Relaxed structures from a DFT study of the reaction Zn(C2H5)2(g) + NH2* → NH(ZnC2H5)* + C2H6(g) (exchange with a surface group; the two bonds swap partners) at a surface Ga atom on otherwise clean GaN(10-10)

They can include metastable forms and reference structures, such as a clean host or a free molecule. Learned potentials proposed many of the starting structures, and made any amorphous part.

A slab (C4Ga48H29N49Zn), relaxed in r2SCAN+rVV10 with the first 48 atoms held:
131
Lattice="12.7076 0 0 0 10.3482 0 0 0 27.5" pbc="T T F"
H 0 4.658 6
H 3.177 4.658 6
H 6.354 4.658 6
H 9.531 4.658 6
H 0 9.832 6
H 3.177 9.832 6
H 6.354 9.832 6
H 9.531 9.832 6
H 0 2.281 6.529
H 3.177 2.281 6.529
H 6.354 2.281 6.529
H 9.531 2.281 6.529
H 0 7.455 6.529
H 3.177 7.455 6.529
H 6.354 7.455 6.529
H 9.531 7.455 6.529
Ga 0 0 7.483
Ga 3.177 0 7.483
Ga 6.354 0 7.483
Ga 9.531 0 7.483
N 0 1.949 7.483
N 3.177 1.949 7.483
N 6.354 1.949 7.483
N 9.531 1.949 7.483
Ga 0 5.174 7.483
Ga 3.177 5.174 7.483
Ga 6.354 5.174 7.483
Ga 9.531 5.174 7.483
N 0 7.123 7.483
N 3.177 7.123 7.483
N 6.354 7.123 7.483
N 9.531 7.123 7.483
Ga 1.589 2.587 8.4
Ga 4.765 2.587 8.4
Ga 7.942 2.587 8.4
Ga 11.119 2.587 8.4
N 1.589 4.536 8.4
N 4.765 4.536 8.4
N 7.942 4.536 8.4
N 11.119 4.536 8.4
Ga 1.589 7.761 8.4
Ga 4.765 7.761 8.4
Ga 7.942 7.761 8.4
Ga 11.119 7.761 8.4
N 1.589 9.71 8.4
N 4.765 9.71 8.4
N 7.942 9.71 8.4
N 11.119 9.71 8.4
N 1.604 1.93 10.228
N 4.763 1.927 10.215
N 7.939 1.929 10.219
N 11.128 1.927 10.222
Ga 1.588 5.128 10.245
Ga 4.763 5.139 10.233
Ga 7.944 5.133 10.243
N 1.592 7.095 10.221
N 4.765 7.099 10.218
N 7.937 7.097 10.223
N 11.116 7.095 10.221
Ga 1.586 10.315 10.24
Ga 4.765 10.316 10.237
Ga 7.939 10.313 10.245
Ga 11.115 10.311 10.241
Ga 11.122 5.129 10.25
Ga 0.018 2.583 11.122
Ga 6.337 2.574 11.122
Ga 9.535 2.585 11.101
Ga 3.18 7.766 11.108
Ga 6.347 7.766 11.11
Ga 9.528 7.76 11.108
Ga 12.706 7.757 11.105
N 3.18 9.699 11.148
N 12.702 9.693 11.148
Ga 3.196 2.572 11.158
N 0.005 4.521 11.169
N 3.191 4.517 11.165
N 6.341 4.521 11.163
N 9.528 4.523 11.169
N 6.345 9.698 11.165
N 9.527 9.696 11.159
N 0.016 1.908 12.999
N 3.215 1.932 13.02
N 6.355 1.921 12.968
N 9.541 1.905 12.991
Ga 3.127 5.124 13.028
Ga 6.391 5.141 13.023
N 3.184 7.071 12.988
N 6.344 7.086 12.997
N 9.523 7.078 13.003
N 12.701 7.064 12.994
Ga 3.161 10.331 13.045
Ga 0.011 5.115 13.099
Ga 9.535 5.13 13.097
Ga 6.348 10.323 13.071
Ga 9.527 10.307 13.081
Ga 12.695 10.307 13.062
Ga 7.944 2.717 13.604
Ga 11.133 2.716 13.635
Ga 1.586 7.883 13.616
Ga 7.936 7.906 13.639
Ga 11.119 7.895 13.634
Ga 1.613 2.679 13.75
Ga 4.758 7.885 13.705
N 1.581 9.67 13.825
N 1.599 4.506 13.915
N 4.764 4.498 13.871
N 7.932 4.511 13.896
N 11.12 4.508 13.898
N 4.738 9.711 13.898
N 7.932 9.699 13.882
N 11.115 9.688 13.883
Ga 4.806 2.542 13.957
H 4.775 4.822 14.839
H 1.443 1.221 15.208
H 4.69 7.314 15.543
N 5.132 1.924 15.733
H 6.124 1.982 15.947
H 2.43 2.497 16.069
Zn 4.403 10.234 16.055
C 1.82 1.588 16.187
H 6.71 9.096 16.287
H 6.129 6.717 16.358
H 4.663 2.457 16.46
C 5.325 7.454 16.487
H 0.925 1.901 16.742
C 5.74 8.884 16.75
C 2.601 0.42 16.79
H 1.927 9.909 16.84
H 4.632 7.073 17.242
H 2.826 0.684 17.834
H 5.867 9 17.831

A slab (C4Ga48H29N49Zn), relaxed in r2SCAN+rVV10 with the first 48 atoms held:
131
Lattice="12.7076 0 0 0 10.3482 0 0 0 27.5" pbc="T T F"
H 0 4.658 6
H 3.177 4.658 6
H 6.354 4.658 6
H 9.531 4.658 6
H 0 9.832 6
H 3.177 9.832 6
H 6.354 9.832 6
H 9.531 9.832 6
H 0 2.281 6.529
H 3.177 2.281 6.529
H 6.354 2.281 6.529
H 9.531 2.281 6.529
H 0 7.455 6.529
H 3.177 7.455 6.529
H 6.354 7.455 6.529
H 9.531 7.455 6.529
Ga 0 0 7.483
Ga 3.177 0 7.483
Ga 6.354 0 7.483
Ga 9.531 0 7.483
N 0 1.949 7.483
N 3.177 1.949 7.483
N 6.354 1.949 7.483
N 9.531 1.949 7.483
Ga 0 5.174 7.483
Ga 3.177 5.174 7.483
Ga 6.354 5.174 7.483
Ga 9.531 5.174 7.483
N 0 7.123 7.483
N 3.177 7.123 7.483
N 6.354 7.123 7.483
N 9.531 7.123 7.483
Ga 1.589 2.587 8.4
Ga 4.765 2.587 8.4
Ga 7.942 2.587 8.4
Ga 11.119 2.587 8.4
N 1.589 4.536 8.4
N 4.765 4.536 8.4
N 7.942 4.536 8.4
N 11.119 4.536 8.4
Ga 1.589 7.761 8.4
Ga 4.765 7.761 8.4
Ga 7.942 7.761 8.4
Ga 11.119 7.761 8.4
N 1.589 9.71 8.4
N 4.765 9.71 8.4
N 7.942 9.71 8.4
N 11.119 9.71 8.4
N 1.597 1.927 10.219
N 4.754 1.932 10.22
N 7.938 1.931 10.226
N 11.131 1.929 10.223
Ga 1.581 5.123 10.244
Ga 4.759 5.134 10.23
Ga 7.949 5.128 10.242
N 1.588 7.093 10.217
N 4.767 7.098 10.216
N 7.942 7.095 10.221
N 11.116 7.094 10.218
Ga 1.58 10.32 10.242
Ga 4.758 10.327 10.231
Ga 7.951 10.318 10.24
Ga 11.126 5.124 10.251
Ga 11.125 10.317 10.25
Ga 6.331 2.578 11.119
Ga 9.545 2.581 11.109
N 3.192 4.518 11.15
Ga 3.173 7.762 11.091
Ga 6.354 7.762 11.088
Ga 9.535 7.762 11.104
Ga 12.705 7.76 11.104
Ga 0.031 2.578 11.162
Ga 3.162 2.573 11.177
N 0.002 4.519 11.161
N 6.341 4.522 11.162
N 9.525 4.521 11.17
N 0.002 9.694 11.169
N 3.183 9.696 11.156
N 6.347 9.696 11.153
N 9.527 9.698 11.172
Ga 3.132 0.012 13.029
N 0.025 1.919 13.003
N 3.17 1.94 13.009
N 6.347 1.927 12.991
N 9.538 1.907 13.006
Ga 3.097 5.102 13.012
Ga 6.392 5.135 13.017
N 3.186 7.067 12.971
N 6.353 7.085 12.988
N 9.526 7.079 12.997
N 12.699 7.063 12.981
Ga 6.381 10.335 13.021
Ga 0.026 5.099 13.094
Ga 9.545 5.127 13.095
Ga 0.006 10.335 13.099
Ga 9.538 10.312 13.099
Ga 7.949 2.726 13.612
Ga 1.58 7.871 13.608
Ga 4.752 7.873 13.621
Ga 7.949 7.908 13.623
Ga 11.129 7.893 13.627
Ga 11.154 2.71 13.651
Ga 4.746 2.55 13.889
N 1.598 4.521 13.901
N 4.764 4.498 13.863
N 7.931 4.521 13.903
N 11.121 4.511 13.896
N 1.603 9.658 13.879
N 4.763 9.702 13.875
N 7.924 9.7 13.906
N 11.122 9.681 13.9
Ga 1.587 2.633 14.065
H 4.748 4.816 14.832
N 4.795 1.876 15.724
H 5.395 7.223 15.749
H 12.183 1.047 15.788
Zn 4.765 10.205 15.8
C 1.453 1.96 15.931
H 1.95 0.991 16.043
H 3.619 7.327 15.962
H 3.975 2.202 16.231
H 5.592 2.243 16.238
H 12.157 2.778 16.217
C 12.696 1.831 16.357
C 4.583 7.417 16.479
H 1.95 2.688 16.585
C 4.747 8.781 17.146
H 4.635 6.564 17.168
H 12.582 1.566 17.413
H 5.672 8.798 17.729
H 3.932 8.934 17.858

A slab (C4Ga48H29N49Zn), relaxed in r2SCAN+rVV10 with the first 48 atoms held:
131
Lattice="12.7076 0 0 0 10.3482 0 0 0 27.5" pbc="T T F"
H 0 4.658 6
H 3.177 4.658 6
H 6.354 4.658 6
H 9.531 4.658 6
H 0 9.832 6
H 3.177 9.832 6
H 6.354 9.832 6
H 9.531 9.832 6
H 0 2.281 6.529
H 3.177 2.281 6.529
H 6.354 2.281 6.529
H 9.531 2.281 6.529
H 0 7.455 6.529
H 3.177 7.455 6.529
H 6.354 7.455 6.529
H 9.531 7.455 6.529
Ga 0 0 7.483
Ga 3.177 0 7.483
Ga 6.354 0 7.483
Ga 9.531 0 7.483
N 0 1.949 7.483
N 3.177 1.949 7.483
N 6.354 1.949 7.483
N 9.531 1.949 7.483
Ga 0 5.174 7.483
Ga 3.177 5.174 7.483
Ga 6.354 5.174 7.483
Ga 9.531 5.174 7.483
N 0 7.123 7.483
N 3.177 7.123 7.483
N 6.354 7.123 7.483
N 9.531 7.123 7.483
Ga 1.589 2.587 8.4
Ga 4.765 2.587 8.4
Ga 7.942 2.587 8.4
Ga 11.119 2.587 8.4
N 1.589 4.536 8.4
N 4.765 4.536 8.4
N 7.942 4.536 8.4
N 11.119 4.536 8.4
Ga 1.589 7.761 8.4
Ga 4.765 7.761 8.4
Ga 7.942 7.761 8.4
Ga 11.119 7.761 8.4
N 1.589 9.71 8.4
N 4.765 9.71 8.4
N 7.942 9.71 8.4
N 11.119 9.71 8.4
N 1.604 1.931 10.228
N 4.762 1.926 10.215
N 7.94 1.929 10.218
N 11.127 1.927 10.222
Ga 1.59 5.129 10.247
Ga 4.764 5.14 10.234
Ga 7.944 5.133 10.244
N 1.595 7.095 10.226
N 4.765 7.099 10.219
N 7.937 7.096 10.223
N 11.117 7.095 10.222
Ga 1.581 10.316 10.236
Ga 4.765 10.315 10.234
Ga 7.941 10.312 10.243
Ga 11.114 10.31 10.243
Ga 11.122 5.13 10.25
Ga 0.017 2.584 11.121
Ga 6.337 2.576 11.12
Ga 9.534 2.584 11.101
Ga 0 7.758 11.106
Ga 3.186 7.762 11.119
Ga 6.346 7.762 11.113
Ga 9.527 7.76 11.109
N 3.174 9.695 11.132
N 12.701 9.694 11.15
Ga 3.197 2.578 11.157
N 0.005 4.521 11.169
N 3.193 4.522 11.17
N 6.34 4.522 11.165
N 9.528 4.522 11.169
N 6.348 9.694 11.155
N 9.525 9.696 11.163
N 0.015 1.908 12.999
N 3.21 1.936 13.016
N 6.359 1.923 12.962
N 9.541 1.903 12.992
Ga 3.134 5.12 13.04
Ga 6.388 5.135 13.03
N 3.199 7.07 13.013
N 6.343 7.08 12.997
N 9.524 7.079 13.005
N 12.705 7.067 12.996
Ga 3.15 10.337 13.011
Ga 0.012 5.117 13.099
Ga 9.535 5.131 13.097
Ga 6.349 10.327 13.051
Ga 9.522 10.305 13.086
Ga 12.694 10.307 13.065
Ga 7.945 2.718 13.604
Ga 11.132 2.718 13.633
Ga 1.593 7.884 13.62
Ga 7.933 7.901 13.644
Ga 11.121 7.896 13.635
Ga 1.611 2.683 13.743
Ga 4.775 7.891 13.739
N 1.585 9.674 13.825
N 4.729 9.728 13.843
N 1.598 4.508 13.917
N 4.768 4.475 13.89
N 7.934 4.511 13.898
N 11.121 4.509 13.898
N 7.923 9.697 13.888
N 11.113 9.688 13.887
Ga 4.809 2.512 13.968
H 4.78 4.809 14.855
H 1.406 1.26 15.249
N 5.144 1.801 15.717
H 4.561 7.639 15.71
H 6.147 1.805 15.893
H 6.196 8.388 15.867
H 2.466 2.513 16.049
Zn 4.256 10.112 15.961
C 1.823 1.634 16.209
C 5.207 8.332 16.349
H 4.73 2.327 16.48
C 2.577 0.457 16.826
H 0.96 2 16.78
H 1.866 9.984 16.959
H 5.77 6.652 17.686
C 5.317 7.65 17.708
H 2.884 0.754 17.839
H 4.338 7.563 18.184
H 5.937 8.267 18.364

A slab (C2Ga48H23N49Zn), relaxed in r2SCAN+rVV10 with the first 48 atoms held:
123
Lattice="12.7076 0 0 0 10.3482 0 0 0 27.5" pbc="T T F"
H 0 4.658 6
H 3.177 4.658 6
H 6.354 4.658 6
H 9.531 4.658 6
H 0 9.832 6
H 3.177 9.832 6
H 6.354 9.832 6
H 9.531 9.832 6
H 0 2.281 6.529
H 3.177 2.281 6.529
H 6.354 2.281 6.529
H 9.531 2.281 6.529
H 0 7.455 6.529
H 3.177 7.455 6.529
H 6.354 7.455 6.529
H 9.531 7.455 6.529
Ga 0 0 7.483
Ga 3.177 0 7.483
Ga 6.354 0 7.483
Ga 9.531 0 7.483
N 0 1.949 7.483
N 3.177 1.949 7.483
N 6.354 1.949 7.483
N 9.531 1.949 7.483
Ga 0 5.174 7.483
Ga 3.177 5.174 7.483
Ga 6.354 5.174 7.483
Ga 9.531 5.174 7.483
N 0 7.123 7.483
N 3.177 7.123 7.483
N 6.354 7.123 7.483
N 9.531 7.123 7.483
Ga 1.589 2.587 8.4
Ga 4.765 2.587 8.4
Ga 7.942 2.587 8.4
Ga 11.119 2.587 8.4
N 1.589 4.536 8.4
N 4.765 4.536 8.4
N 7.942 4.536 8.4
N 11.119 4.536 8.4
Ga 1.589 7.761 8.4
Ga 4.765 7.761 8.4
Ga 7.942 7.761 8.4
Ga 11.119 7.761 8.4
N 1.589 9.71 8.4
N 4.765 9.71 8.4
N 7.942 9.71 8.4
N 11.119 9.71 8.4
N 1.595 1.93 10.22
N 4.765 1.924 10.206
N 7.936 1.93 10.22
N 11.119 1.926 10.227
Ga 1.587 5.129 10.244
Ga 4.765 5.139 10.231
Ga 7.943 5.129 10.244
N 1.59 7.095 10.221
N 4.765 7.099 10.217
N 7.941 7.095 10.221
N 11.119 7.096 10.222
Ga 1.589 10.316 10.245
Ga 4.765 10.315 10.237
Ga 7.942 10.315 10.244
Ga 11.119 10.309 10.249
Ga 11.119 5.128 10.251
Ga 0.008 2.582 11.116
Ga 3.199 2.573 11.134
Ga 6.332 2.573 11.134
Ga 9.523 2.582 11.116
Ga 0 7.761 11.106
Ga 3.179 7.764 11.102
Ga 6.352 7.763 11.102
Ga 9.531 7.761 11.106
N 0.004 4.52 11.17
N 3.191 4.521 11.16
N 6.34 4.52 11.16
N 9.527 4.52 11.169
N 0.003 9.697 11.167
N 3.183 9.696 11.161
N 6.348 9.695 11.16
N 9.528 9.697 11.167
N 0.008 1.908 13.012
N 3.203 1.929 12.97
N 6.328 1.929 12.971
N 9.524 1.908 13.012
Ga 3.142 5.123 13.026
Ga 6.389 5.123 13.026
N 0.002 7.074 12.998
N 3.182 7.074 12.987
N 6.348 7.074 12.986
N 9.528 7.074 12.998
Ga 0.004 5.123 13.097
Ga 9.528 5.123 13.097
Ga 0.002 10.31 13.096
Ga 3.169 10.343 13.056
Ga 6.362 10.342 13.056
Ga 9.528 10.31 13.095
Ga 11.12 2.72 13.644
Ga 1.591 7.901 13.623
Ga 7.94 7.901 13.623
Ga 11.119 7.895 13.635
Ga 1.623 2.704 13.652
Ga 7.909 2.704 13.65
Ga 4.766 7.877 13.668
N 1.6 4.509 13.899
N 4.766 4.499 13.88
N 7.931 4.509 13.899
N 11.12 4.513 13.898
N 1.603 9.689 13.888
N 4.766 9.695 13.896
N 7.927 9.689 13.888
N 11.119 9.685 13.892
Ga 4.765 2.532 14.033
H 4.766 4.826 14.847
N 4.756 1.807 15.704
H 3.945 7.278 15.691
H 5.75 7.286 15.756
Zn 4.776 10.311 15.945
C 4.828 7.395 16.352
H 4.772 2.431 16.499
H 4.799 6.498 16.985
C 4.793 8.722 17.098
H 3.913 8.741 17.747
H 5.659 8.772 17.764
